Relaxed structures from a DFT study of these cases:
- interstitial I in TiN (Fm-3m); I takes a site of N and pushes that atom out
- a neutral N vacancy in TiN (Fm-3m)
- I trapped at a vacancy of N in TiN (Fm-3m)
- a neutral Ti vacancy in TiN (Fm-3m)
- I trapped at a vacancy of Ti in TiN (Fm-3m)
- I migration by the interstitial mechanism in TiN (Fm-3m); at rest I takes a site of N and pushes that atom out

They can include metastable forms, forms that only their symmetry keeps from distorting, and reference structures, such as a clean host or a free molecule. Many lattices were held, and may come from another functional. Learned potentials proposed many of the starting structures, and made any amorphous part.

A supercell (1 I, 64 N and 64 Ti atoms), relaxed in r2SCAN:
129
Lattice="0 8.4819 8.4819 8.4819 0 8.4819 8.4819 8.4819 0" pbc="T T T"
N 4.254 4.253 2.122
Ti 4.275 6.373 2.129
N 6.359 6.355 2.118
Ti 6.347 8.446 2.114
N 8.45 8.441 2.07
I 2.119 1.998 2.242
N 10.583 8.04 3.747
N 6.372 4.245 4.247
Ti 4.269 4.277 4.237
N 8.478 6.328 4.231
N 4.256 6.385 4.241
Ti 4.258 8.484 4.238
N 6.405 8.481 4.241
Ti 8.531 8.487 4.239
Ti 12.672 8.483 4.237
Ti 6.375 2.126 4.276
N 4.273 2.17 4.282
N 2.12 4.366 4.252
Ti 6.376 6.36 4.255
Ti 6.344 10.611 4.278
N 8.452 10.648 4.28
N 10.621 8.975 4.682
Ti 10.609 10.903 4.683
Ti 8.448 2.111 6.35
N 2.121 6.401 6.322
Ti 4.261 6.375 6.348
Ti 8.495 6.377 6.342
N 10.602 6.374 6.349
Ti 12.71 6.38 6.346
N 4.256 8.482 6.34
Ti 4.272 10.592 6.346
N 6.364 2.123 6.367
N 8.479 4.24 6.362
Ti 10.604 4.25 6.355
Ti 2.119 4.346 6.449
N 4.252 4.262 6.38
Ti 6.364 4.26 6.371
N 6.374 6.362 6.36
Ti 6.38 8.467 6.361
N 8.481 8.491 6.392
N 12.727 8.492 6.395
Ti 14.829 8.467 6.362
N 6.362 10.604 6.369
Ti 8.445 10.607 6.414
Ti 12.768 10.605 6.412
N 8.471 12.744 6.379
Ti 10.601 8.458 6.57
N 10.604 10.649 6.574
Ti 2.123 6.273 8.376
N 2.122 8.471 8.357
Ti 6.34 2.123 8.461
N 8.469 2.119 8.469
N 6.359 4.24 8.482
Ti 8.477 4.23 8.494
N 10.603 4.248 8.474
N 4.253 6.343 8.46
Ti 6.363 6.351 8.466
N 8.478 6.358 8.48
Ti 10.601 6.367 8.473
N 12.726 6.36 8.482
Ti 4.268 8.485 8.45
N 6.369 8.476 8.477
Ti 8.469 8.477 8.512
Ti 12.737 8.48 8.517
N 14.833 8.475 8.477
N 4.255 10.599 8.47
Ti 6.384 10.605 8.463
N 8.487 10.597 8.513
Ti 10.602 10.611 8.528
N 12.716 10.594 8.515
Ti 4.246 12.71 8.493
N 6.364 12.722 8.482
Ti 8.47 12.713 8.495
N 10.602 12.686 8.518
Ti 12.735 12.709 8.491
N 8.471 14.825 8.461
N 10.605 8.489 8.57
Ti 10.604 16.521 10.301
Ti 6.339 4.259 10.6
N 8.468 4.252 10.606
Ti 10.602 4.535 10.562
N 6.361 6.354 10.6
Ti 8.451 6.377 10.612
N 10.604 6.462 10.613
N 4.271 8.443 10.556
Ti 6.378 8.444 10.594
N 8.485 8.48 10.619
Ti 10.599 8.463 10.606
N 12.717 8.48 10.619
Ti 4.58 10.621 10.593
N 6.493 10.591 10.613
Ti 8.463 10.586 10.614
N 10.602 10.572 10.632
Ti 12.741 10.59 10.618
N 14.711 10.592 10.613
Ti 16.623 10.612 10.583
Ti 6.383 12.743 10.599
N 8.488 12.689 10.61
Ti 10.603 12.676 10.593
N 12.718 12.691 10.607
N 10.601 14.63 10.555
Ti 8.437 14.793 10.599
Ti 12.761 14.79 10.598
Ti 8.456 4.271 12.719
N 8.467 6.382 12.723
Ti 10.601 6.39 12.739
N 6.318 8.481 12.724
Ti 8.465 8.485 12.72
N 10.602 8.487 12.717
N 8.487 10.586 12.725
Ti 10.605 10.598 12.741
N 12.72 10.585 12.725
N 10.599 12.634 12.715
Ti 8.468 12.687 12.724
Ti 12.736 12.692 12.728
N 14.837 12.727 12.729
Ti 10.604 14.634 12.747
N 12.724 14.812 12.713
Ti 14.825 14.843 12.738
N 10.601 10.591 14.742
Ti 8.462 6.374 14.829
N 8.467 8.482 14.82
Ti 10.603 8.466 14.814
N 12.727 12.724 14.846
N 14.831 14.844 14.843
Ti 14.843 12.739 14.854
Ti 10.604 10.642 16.669
Ti 8.455 8.485 16.928
Ti 14.841 14.833 16.945

A supercell (1 I, 63 N and 64 Ti atoms), relaxed in r2SCAN:
128
Lattice="0 8.4819 8.4819 8.4819 0 8.4819 8.4819 8.4819 0" pbc="T T T"
Ti 0.004 0.004 0.005
Ti 4.235 4.235 0.005
I 2.121 2.12 2.121
N 4.257 4.257 2.119
Ti 6.383 4.269 2.12
Ti 8.453 6.34 2.121
Ti 4.269 6.382 2.12
N 6.361 6.361 2.12
Ti 6.34 8.453 2.121
N 8.465 8.465 2.122
Ti 4.235 0.004 4.236
Ti 0.004 4.236 4.236
Ti 4.235 4.235 4.236
N 6.369 4.244 4.244
N 4.244 6.369 4.244
N 8.478 6.354 4.244
N 6.354 8.478 4.244
Ti 8.486 8.486 4.237
N 4.257 2.119 4.257
Ti 6.383 2.119 4.27
N 2.119 4.257 4.257
Ti 10.602 6.335 4.268
Ti 2.119 6.383 4.269
Ti 6.361 6.361 4.256
N 10.602 8.464 4.258
Ti 6.336 10.602 4.268
N 8.464 10.602 4.258
Ti 10.604 10.604 4.589
Ti 8.453 2.121 6.34
Ti 10.602 4.267 6.336
Ti 2.121 8.453 6.34
Ti 4.267 10.602 6.336
Ti 4.269 2.119 6.383
N 6.361 2.12 6.362
N 4.244 4.244 6.369
N 8.478 4.243 6.355
Ti 2.119 4.269 6.383
Ti 6.361 4.255 6.362
N 2.12 6.361 6.362
Ti 4.255 6.361 6.362
N 6.36 6.36 6.361
Ti 8.467 6.359 6.36
N 10.602 6.361 6.361
N 4.243 8.478 6.355
Ti 6.359 8.467 6.36
N 8.478 8.478 6.366
Ti 10.602 8.454 6.387
N 12.726 8.479 6.368
N 6.361 10.602 6.361
Ti 8.454 10.602 6.387
N 8.479 12.726 6.368
N 10.602 10.602 6.503
Ti 6.34 2.121 8.454
N 8.465 2.121 8.466
N 6.354 4.243 8.478
Ti 8.486 4.236 8.487
N 10.602 4.258 8.465
Ti 2.121 6.34 8.454
N 4.243 6.354 8.478
Ti 6.359 6.359 8.467
N 8.478 6.366 8.479
Ti 10.602 6.387 8.455
N 12.726 6.367 8.479
N 2.121 8.465 8.466
Ti 4.236 8.487 8.487
N 6.366 8.478 8.479
Ti 8.487 8.487 8.487
N 10.604 8.491 8.491
Ti 12.717 8.488 8.488
N 14.835 8.478 8.479
N 4.258 10.602 8.465
Ti 6.387 10.602 8.455
N 8.491 10.604 8.491
Ti 10.6 10.6 8.473
N 12.713 10.602 8.492
N 6.368 12.726 8.479
Ti 8.488 12.717 8.489
N 10.602 12.712 8.492
Ti 12.716 12.716 8.488
N 8.478 14.835 8.479
Ti 6.336 4.267 10.602
N 8.464 4.258 10.602
Ti 10.604 4.589 10.605
Ti 4.267 6.335 10.602
N 6.361 6.361 10.602
Ti 8.454 6.387 10.603
N 10.602 6.503 10.603
N 4.258 8.464 10.602
Ti 6.387 8.454 10.603
N 8.491 8.491 10.604
Ti 10.6 8.473 10.6
N 12.713 8.492 10.602
Ti 4.589 10.604 10.605
N 6.503 10.602 10.603
Ti 8.473 10.6 10.6
N 10.602 10.602 10.602
Ti 12.732 10.604 10.605
N 14.702 10.602 10.602
Ti 16.616 10.599 10.599
N 8.492 12.712 10.602
Ti 10.604 12.731 10.605
N 12.713 12.713 10.601
N 10.602 14.701 10.602
Ti 10.598 16.616 10.6
N 8.479 6.368 12.726
N 6.367 8.479 12.726
Ti 8.488 8.488 12.717
N 10.602 8.492 12.713
Ti 12.716 8.487 12.717
N 8.492 10.602 12.713
Ti 10.604 10.604 12.732
N 12.713 10.6 12.714
Ti 8.487 12.716 12.716
N 10.6 12.713 12.714
Ti 12.717 12.717 12.718
N 14.838 12.726 12.726
N 12.726 14.838 12.726
Ti 14.844 14.844 12.738
N 10.602 10.602 14.702
N 8.478 8.478 14.835
N 12.726 12.726 14.839
Ti 14.844 12.737 14.845
Ti 12.737 14.844 14.845
N 14.843 14.843 14.844
Ti 16.948 14.843 14.843
Ti 14.842 16.948 14.843
Ti 10.598 10.598 16.616
Ti 14.842 14.842 16.949

A supercell (1 I, 64 N and 63 Ti atoms), relaxed in r2SCAN:
128
Lattice="0 8.4819 8.4819 8.4819 0 8.4819 8.4819 8.4819 0" pbc="T T T"
N 2.131 2.125 2.125
Ti 4.245 2.132 2.133
N 4.24 4.247 2.121
Ti 6.35 4.247 2.108
N 6.359 6.361 2.119
Ti 0.023 2.172 2.172
N 8.593 8.485 2.345
N 4.24 2.12 4.247
Ti 6.35 2.107 4.247
Ti 0 4.241 4.242
N 2.119 4.241 4.242
Ti 4.239 4.241 4.241
N 6.359 4.24 4.241
Ti 8.48 4.24 4.241
Ti 2.129 6.365 4.235
N 4.24 6.361 4.236
Ti 6.35 6.373 4.234
N 8.478 6.358 4.25
Ti 10.612 6.365 4.247
N 6.354 8.481 4.227
Ti 12.72 8.482 4.246
Ti 10.609 10.597 4.247
Ti 8.472 8.48 4.304
N 10.61 8.482 4.257
N 8.477 10.604 4.251
Ti 0.024 6.311 6.312
Ti 4.238 6.349 6.35
Ti 8.472 6.338 6.34
N 12.677 8.481 6.338
Ti 8.47 10.622 6.34
N 6.359 2.118 6.362
N 4.24 4.236 6.362
Ti 6.35 4.233 6.374
N 8.478 4.249 6.359
Ti 10.612 4.246 6.366
N 2.13 6.356 6.357
N 6.354 6.36 6.361
N 10.588 6.363 6.364
Ti 12.707 6.369 6.37
Ti 2.147 8.483 6.361
N 4.25 8.48 6.357
Ti 6.344 8.48 6.381
N 8.449 8.482 6.381
Ti 10.548 8.482 6.359
N 6.356 10.604 6.36
N 10.588 10.601 6.362
Ti 12.706 10.595 6.367
N 8.479 12.712 6.359
Ti 10.612 12.716 6.366
Ti 14.896 8.481 6.46
N 8.593 2.345 8.486
N 6.354 4.226 8.482
Ti 12.72 4.245 8.483
Ti 8.472 4.304 8.481
N 10.61 4.257 8.483
N 12.677 6.337 8.482
Ti 2.147 6.36 8.484
N 4.251 6.357 8.481
Ti 6.345 6.381 8.481
N 8.449 6.38 8.482
Ti 10.548 6.358 8.482
Ti 14.897 6.459 8.481
N 2.263 8.483 8.484
Ti 4.292 8.48 8.481
N 6.36 8.481 8.482
Ti 8.45 8.482 8.483
N 10.466 8.479 8.48
Ti 12.467 8.49 8.489
N 14.273 8.473 8.476
I 16.538 8.484 8.485
Ti 14.89 10.502 8.482
Ti 2.148 10.6 8.481
N 4.25 10.607 8.481
Ti 6.346 10.58 8.482
N 8.447 10.579 8.483
Ti 10.55 10.608 8.48
N 12.68 10.624 8.483
N 6.354 12.735 8.482
Ti 8.478 12.658 8.481
N 10.607 12.707 8.482
Ti 12.715 12.715 8.483
N 8.586 14.617 8.481
Ti 14.89 8.482 10.504
N 8.477 4.25 10.605
Ti 10.61 4.247 10.598
Ti 8.47 6.34 10.623
N 6.356 6.359 10.605
N 10.588 6.361 10.602
Ti 12.706 6.366 10.595
Ti 2.149 8.48 10.6
N 4.25 8.48 10.608
Ti 6.346 8.481 10.581
N 8.447 8.482 10.58
Ti 10.551 8.48 10.609
N 12.68 8.482 10.624
N 6.356 10.603 10.604
Ti 8.467 10.624 10.625
N 10.586 10.6 10.601
Ti 12.71 10.598 10.599
N 14.842 10.602 10.602
N 8.478 12.712 10.604
Ti 10.611 12.719 10.601
N 12.721 12.717 10.604
Ti 14.832 12.715 10.589
N 10.613 14.838 10.608
Ti 12.726 14.83 10.613
Ti 8.505 14.792 10.652
N 8.479 6.358 12.713
N 6.354 8.482 12.736
Ti 8.477 8.48 12.659
N 10.607 8.481 12.708
Ti 12.715 8.482 12.716
N 8.478 10.603 12.713
Ti 10.61 10.599 12.72
N 12.721 10.603 12.718
Ti 14.833 10.588 12.716
N 10.601 12.722 12.723
Ti 12.723 12.722 12.723
N 14.842 12.722 12.723
N 12.721 14.843 12.729
Ti 14.831 14.857 12.73
N 8.586 8.48 14.619
N 10.613 10.607 14.839
Ti 12.726 10.613 14.831
Ti 8.505 10.651 14.793
N 12.721 12.728 14.844
N 14.841 14.843 14.844
Ti 14.83 12.729 14.858

A supercell (1 I, 64 N and 63 Ti atoms), relaxed in r2SCAN:
128
Lattice="0 8.4819 8.4819 8.4819 0 8.4819 8.4819 8.4819 0" pbc="T T T"
N 2.135 2.13 2.125
Ti 2.129 4.249 2.123
N 4.24 4.242 2.121
Ti 6.353 4.245 2.126
Ti 4.234 6.354 2.121
N 6.347 6.355 2.133
Ti 6.247 8.481 2.237
N 8.733 8.498 2.393
Ti 2.126 2.122 4.242
N 4.245 2.124 4.236
Ti 0.014 4.244 4.244
N 2.12 4.244 4.242
N 6.36 4.241 4.24
N 4.232 6.36 4.248
Ti 6.356 6.354 4.242
Ti 4.223 4.243 4.256
N 8.482 6.354 4.256
Ti 4.188 8.481 4.291
N 6.352 8.482 4.261
Ti 8.492 8.479 4.324
N 10.634 8.482 4.271
N 8.483 10.611 4.259
N 6.356 2.127 6.347
N 12.687 8.48 6.324
Ti 4.241 2.119 6.354
Ti 2.122 4.236 6.359
N 4.24 4.242 6.361
Ti 6.357 4.242 6.353
Ti 10.605 4.245 6.36
N 8.48 4.253 6.354
N 2.118 6.358 6.361
Ti 4.238 6.361 6.366
N 6.356 6.362 6.366
Ti 8.476 6.364 6.358
N 10.601 6.359 6.361
Ti 2.082 8.481 6.398
N 4.23 8.482 6.374
Ti 6.354 8.481 6.361
N 8.478 8.482 6.387
Ti 10.592 8.481 6.367
Ti 4.239 10.601 6.367
N 6.356 10.599 6.365
Ti 8.477 10.598 6.362
N 10.601 10.603 6.361
N 8.481 12.708 6.354
N 14.553 8.462 8.213
N 8.566 2.328 8.416
N 8.553 14.635 8.404
Ti 6.334 2.175 8.477
Ti 4.237 4.239 8.466
N 6.362 4.25 8.482
Ti 8.486 4.301 8.474
N 10.61 4.256 8.482
Ti 2.124 6.361 8.481
N 4.244 6.36 8.481
Ti 6.357 6.353 8.48
N 8.481 6.387 8.481
Ti 10.598 6.366 8.484
N 12.703 6.351 8.478
N 2.186 8.484 8.499
Ti 4.286 8.48 8.459
N 6.378 8.48 8.48
Ti 8.482 8.481 8.48
N 10.573 8.481 8.483
Ti 12.634 8.484 8.472
Ti 2.126 10.601 8.483
N 4.244 10.602 8.481
Ti 6.357 10.609 8.479
N 8.48 10.575 8.481
Ti 10.602 10.598 8.485
N 12.706 10.609 8.48
N 6.36 12.708 8.481
Ti 8.488 12.662 8.475
N 10.609 12.708 8.483
Ti 6.33 14.776 8.476
I 16.493 8.483 8.934
Ti 8.492 2.198 10.641
N 8.481 4.258 10.602
Ti 4.252 6.347 10.596
N 6.368 6.36 10.593
Ti 8.483 6.35 10.606
N 10.597 6.364 10.606
Ti 2.248 8.479 10.616
N 4.283 8.482 10.588
Ti 6.347 8.481 10.613
N 8.481 8.482 10.583
Ti 10.601 8.482 10.609
N 12.702 8.481 10.61
Ti 4.254 10.615 10.599
N 6.369 10.602 10.593
Ti 8.482 10.614 10.606
N 10.596 10.6 10.606
Ti 12.72 10.607 10.605
N 14.832 10.607 10.618
N 8.481 12.709 10.601
Ti 10.612 12.719 10.604
N 12.723 12.721 10.602
Ti 14.834 12.718 10.608
Ti 8.49 14.774 10.635
N 10.615 14.835 10.606
Ti 6.363 6.347 12.706
N 8.481 6.362 12.719
Ti 10.596 6.363 12.725
Ti 4.244 8.481 12.714
N 6.372 8.481 12.675
Ti 8.504 8.482 12.674
N 10.588 8.48 12.732
Ti 6.365 10.615 12.709
N 8.481 10.602 12.718
Ti 10.597 10.601 12.725
N 12.714 10.602 12.731
Ti 14.84 10.61 12.728
Ti 8.497 12.723 12.726
N 10.602 12.72 12.723
Ti 12.706 12.72 12.739
N 14.841 12.721 12.723
Ti 10.609 14.842 12.722
N 12.726 14.838 12.716
Ti 6.346 8.484 14.707
Ti 8.479 6.361 14.835
N 8.463 8.479 14.774
Ti 8.48 10.602 14.836
N 10.601 10.605 14.844
N 12.721 12.719 14.842
Ti 14.838 12.715 14.836
Ti 12.722 14.842 14.837
N 14.837 14.833 14.827
Ti 12.719 12.719 16.949

A supercell (1 I, 64 N and 63 Ti atoms), relaxed in r2SCAN:
128
Lattice="0 8.4819 8.4819 8.4819 0 8.4819 8.4819 8.4819 0" pbc="T T T"
Ti 2.103 2.105 0.004
I 8.139 8.145 0.37
N 2.133 2.135 2.126
Ti 4.249 2.129 2.123
Ti 2.128 4.25 2.123
N 4.242 4.243 2.121
Ti 6.357 4.239 2.121
N 6.348 6.349 2.131
Ti 4.238 6.359 2.121
N 8.648 8.647 2.437
Ti 4.244 0.01 4.237
Ti 2.124 2.125 4.245
N 4.243 2.123 4.238
Ti 6.36 2.129 4.234
Ti 0.009 4.246 4.237
N 2.121 4.244 4.238
N 6.361 4.242 4.24
Ti 2.128 6.361 4.235
N 4.24 6.362 4.24
Ti 6.359 6.36 4.239
Ti 10.607 6.362 4.245
Ti 4.232 4.233 4.251
N 8.481 6.351 4.254
N 6.35 8.482 4.254
Ti 8.464 8.464 4.315
N 10.624 8.481 4.272
N 8.48 10.625 4.272
N 6.355 2.132 6.348
N 2.131 6.356 6.349
N 12.69 8.48 6.339
N 8.479 12.691 6.339
Ti 4.233 2.124 6.353
Ti 8.478 2.104 6.379
Ti 2.123 4.234 6.353
N 4.242 4.243 6.359
Ti 6.358 4.245 6.352
N 8.479 4.241 6.362
Ti 10.601 4.241 6.362
Ti 4.243 6.359 6.352
N 6.362 6.363 6.363
Ti 8.481 6.355 6.372
N 10.598 6.356 6.364
Ti 12.717 6.361 6.355
Ti 2.102 8.479 6.379
N 4.239 8.48 6.362
Ti 6.353 8.483 6.372
N 8.479 8.48 6.391
Ti 10.593 8.476 6.369
Ti 4.24 10.603 6.362
N 6.355 10.6 6.364
Ti 8.474 10.595 6.369
N 10.598 10.6 6.363
N 14.529 8.624 8.317
N 8.623 14.53 8.32
Ti 6.341 2.187 8.473
N 8.495 2.231 8.476
Ti 4.24 4.242 8.471
N 10.602 4.242 8.482
N 6.363 4.26 8.481
Ti 8.491 4.293 8.467
Ti 2.184 6.343 8.473
N 4.258 6.365 8.481
Ti 6.352 6.354 8.474
N 8.476 6.379 8.485
Ti 10.585 6.36 8.481
N 12.707 6.352 8.48
N 2.229 8.496 8.476
Ti 4.292 8.492 8.467
N 6.378 8.478 8.485
Ti 8.473 8.474 8.489
N 10.568 8.479 8.483
Ti 12.648 8.468 8.497
N 4.241 10.604 8.482
Ti 6.359 10.586 8.481
N 8.478 10.569 8.483
Ti 10.596 10.597 8.487
N 12.694 10.621 8.483
Ti 8.467 12.649 8.497
N 6.351 12.708 8.48
N 10.62 12.695 8.483
Ti 8.488 2.202 10.621
N 8.481 4.264 10.597
Ti 8.489 6.349 10.612
N 6.364 6.365 10.596
N 10.6 6.366 10.6
Ti 2.202 8.49 10.62
N 4.263 8.482 10.597
Ti 6.348 8.49 10.612
N 8.477 8.479 10.584
Ti 10.591 8.482 10.607
N 12.708 8.483 10.611
Ti 14.805 8.512 10.633
N 6.364 10.601 10.6
Ti 8.48 10.592 10.607
N 10.597 10.598 10.608
Ti 12.718 10.608 10.605
N 14.841 10.611 10.604
N 8.482 12.709 10.611
Ti 10.607 12.719 10.605
N 12.723 12.724 10.604
Ti 14.836 12.721 10.608
Ti 8.51 14.807 10.632
N 10.609 14.842 10.604
Ti 12.719 14.837 10.608
N 8.481 6.365 12.702
N 6.364 8.483 12.701
Ti 8.494 8.495 12.674
N 10.6 8.48 12.722
Ti 12.701 8.492 12.744
N 8.478 10.601 12.722
Ti 10.6 10.601 12.723
N 12.718 10.603 12.726
Ti 14.842 10.608 12.727
Ti 8.491 12.703 12.743
N 10.601 12.72 12.726
Ti 12.709 12.711 12.736
N 14.84 12.724 12.721
N 12.723 14.841 12.721
Ti 14.837 14.838 12.723
N 8.486 8.487 14.739
Ti 8.488 6.346 14.772
Ti 6.344 8.49 14.769
N 10.598 10.6 14.847
N 12.718 12.72 14.842
Ti 14.841 12.718 14.837
N 14.84 14.842 14.835
Ti 14.818 14.819 16.935
Ti 12.707 12.709 16.953
